Relaxed point defects in ZrMo2O8 (C2/c)

Each is one defect in a periodic cell, named by the atoms that it adds and removes. Nearby atoms may have rearranged, and its site needn't be the most stable one. Unless it was free, the lattice is the bulk crystal's, which may come from another functional.

One interstitial K atom (KMo32O128Zr16, charge +1), relaxed in r2SCAN:
177
Lattice="-11.4814 -7.9181 0.0001 11.4814 -7.9181 -0.0001 -7.986 0 12.65" pbc="T T T"
O -1.994 -9.212 0.381
O 3.766 -5.268 0.387
O -7.778 -5.247 0.388
O -2.015 -1.373 0.442
O 0.744 -8.802 0.512
O -5.008 -4.84 0.516
O 6.533 -4.849 0.513
O 0.822 -0.84 0.524
O 1.299 -3.523 0.9
O -4.886 -7.604 1.047
O 6.725 -7.616 1.002
O 0.836 -11.575 1.051
O 3.174 -10.26 1.336
O -2.482 -14.17 1.364
O -8.034 -10.044 1.423
O -2.541 -6.266 1.372
Mo -3.427 -10.124 1.525
Mo -9.237 -6.134 1.524
Mo 2.315 -6.149 1.516
Mo -3.7 -2.029 1.524
Zr -0.994 -15.693 1.582
Zr -6.693 -11.722 1.58
Zr 4.702 -11.713 1.58
Mo 1.438 -10.123 1.637
Zr -0.996 -7.786 1.58
Mo -4.311 -6.15 1.643
Mo 7.257 -6.143 1.633
K -1.009 -4.123 1.571
Mo 1.699 -2.049 1.634
O 6.03 -10.029 1.736
O 0.504 -14.193 1.809
O -5.165 -10.269 1.824
O 0.545 -6.263 1.788
O -2.819 -11.571 2.116
O -8.666 -7.594 2.143
O 2.891 -7.604 2.112
O -3.305 -3.5 2.259
O -2.738 -8.8 2.648
O -8.521 -4.835 2.647
O 3.018 -4.844 2.643
O -2.805 -0.833 2.64
O 0.023 -1.378 2.718
O 0.004 -9.211 2.78
O -5.76 -5.267 2.771
O 5.78 -5.266 2.765
O -9.675 -10.547 3.519
O -3.982 -14.517 3.553
O 1.721 -10.567 3.557
O -4.017 -6.603 3.554
O -1.217 -14.959 3.668
O -6.937 -11.006 3.683
O 4.49 -10.985 3.676
O -1.219 -7.004 3.67
O -1.134 -12.186 4.211
O -6.868 -8.239 4.198
O 4.599 -8.223 4.216
O -1.125 -4.283 4.223
O -4.511 -9.531 4.504
O -10.269 -5.569 4.509
O 1.225 -5.579 4.495
O -4.536 -1.61 4.492
Mo -5.437 -13.631 4.691
Mo -11.178 -9.679 4.658
Mo 0.282 -9.667 4.704
Zr -2.997 -8.071 4.745
Mo -5.473 -5.717 4.696
Zr 2.779 -4.121 4.742
Zr -2.989 -0.157 4.747
Mo -0.531 -13.637 4.796
Mo -6.256 -9.681 4.797
Mo 5.202 -9.674 4.8
Mo -0.507 -5.738 4.829
Zr -8.741 -4.109 4.752
O -1.443 -1.62 4.94
O -1.463 -9.526 4.982
O -7.218 -5.582 4.976
O 4.296 -5.578 4.978
O -10.575 -8.226 5.233
O -4.837 -12.181 5.28
O 0.872 -8.207 5.286
O -4.882 -4.261 5.282
O -4.74 -14.943 5.813
O -10.479 -10.987 5.78
O 0.986 -10.97 5.83
O -4.751 -7.018 5.818
O -1.977 -14.54 5.935
O -7.713 -10.58 5.931
O 3.748 -10.571 5.942
O -1.965 -6.636 5.948
O -5.992 -9.227 6.713
O -11.744 -5.258 6.716
O -0.237 -5.284 6.725
O -5.999 -1.31 6.717
O -3.236 -8.816 6.83
O -8.98 -4.856 6.832
O 2.513 -4.861 6.823
O -3.226 -0.91 6.824
O -8.864 -7.625 7.335
O -3.126 -11.576 7.373
O 2.609 -7.62 7.378
O -3.122 -3.667 7.368
O -12.259 -10.275 7.65
O -6.524 -14.235 7.669
O -0.785 -10.26 7.678
O -6.53 -6.308 7.661
Zr -4.987 -15.688 7.906
Zr -10.715 -11.718 7.899
Zr 0.739 -11.715 7.912
Mo -7.443 -10.126 7.851
Zr -4.99 -7.761 7.903
Mo -13.19 -6.165 7.855
Mo -8.275 -6.177 7.939
Mo -1.705 -6.173 7.867
Mo -7.453 -2.213 7.86
Mo -2.533 -10.122 7.959
Mo 3.214 -6.168 7.958
Mo -2.521 -2.214 7.952
O -3.453 -14.232 8.141
O -9.191 -10.262 8.131
O -3.449 -6.309 8.147
O 2.284 -10.276 8.164
O -6.852 -11.581 8.437
O -12.586 -7.616 8.437
O -6.851 -3.665 8.443
O -1.111 -7.622 8.465
O -6.741 -8.82 8.978
O -12.492 -4.855 8.987
O -0.995 -4.857 8.979
O -6.748 -0.91 8.99
O -3.983 -9.22 9.096
O -9.746 -5.29 9.08
O 1.769 -5.258 9.097
O -3.976 -1.311 9.094
O -7.998 -14.541 9.879
O -13.725 -10.576 9.87
O -2.263 -10.573 9.878
O -8.016 -6.642 9.858
O -5.235 -14.942 9.995
O -10.963 -10.972 9.981
O 0.502 -10.985 10.032
O -5.23 -7.017 9.989
O -5.139 -12.176 10.515
O -10.849 -8.209 10.528
O -5.103 -4.262 10.53
O 0.598 -8.221 10.575
O -8.514 -9.529 10.829
O -14.275 -5.571 10.834
O -2.762 -5.578 10.829
O -8.535 -1.613 10.872
Mo -9.442 -13.637 11.017
Mo -15.176 -9.677 11.011
Mo -3.721 -9.673 11.012
Mo -9.472 -5.741 10.976
Mo -4.542 -13.623 11.113
Mo -10.258 -9.67 11.108
Zr -6.981 -8.072 11.064
Mo -4.507 -5.718 11.113
Zr -12.756 -4.114 11.069
Zr -1.234 -4.113 11.06
Zr -6.983 -0.157 11.065
Mo 1.2 -9.674 11.154
O -5.466 -9.53 11.305
O -11.203 -5.576 11.316
O 0.296 -5.572 11.302
O -5.439 -1.614 11.317
O -8.841 -12.185 11.601
O -14.572 -8.225 11.591
O -3.114 -8.229 11.616
O -8.849 -4.282 11.571
O -8.756 -14.959 12.147
O -14.465 -10.988 12.137
O -3.038 -10.997 12.125
O -8.758 -7 12.14
O -5.996 -14.511 12.254
O -11.694 -10.574 12.257
O -0.309 -10.533 12.29
O -5.961 -6.607 12.255
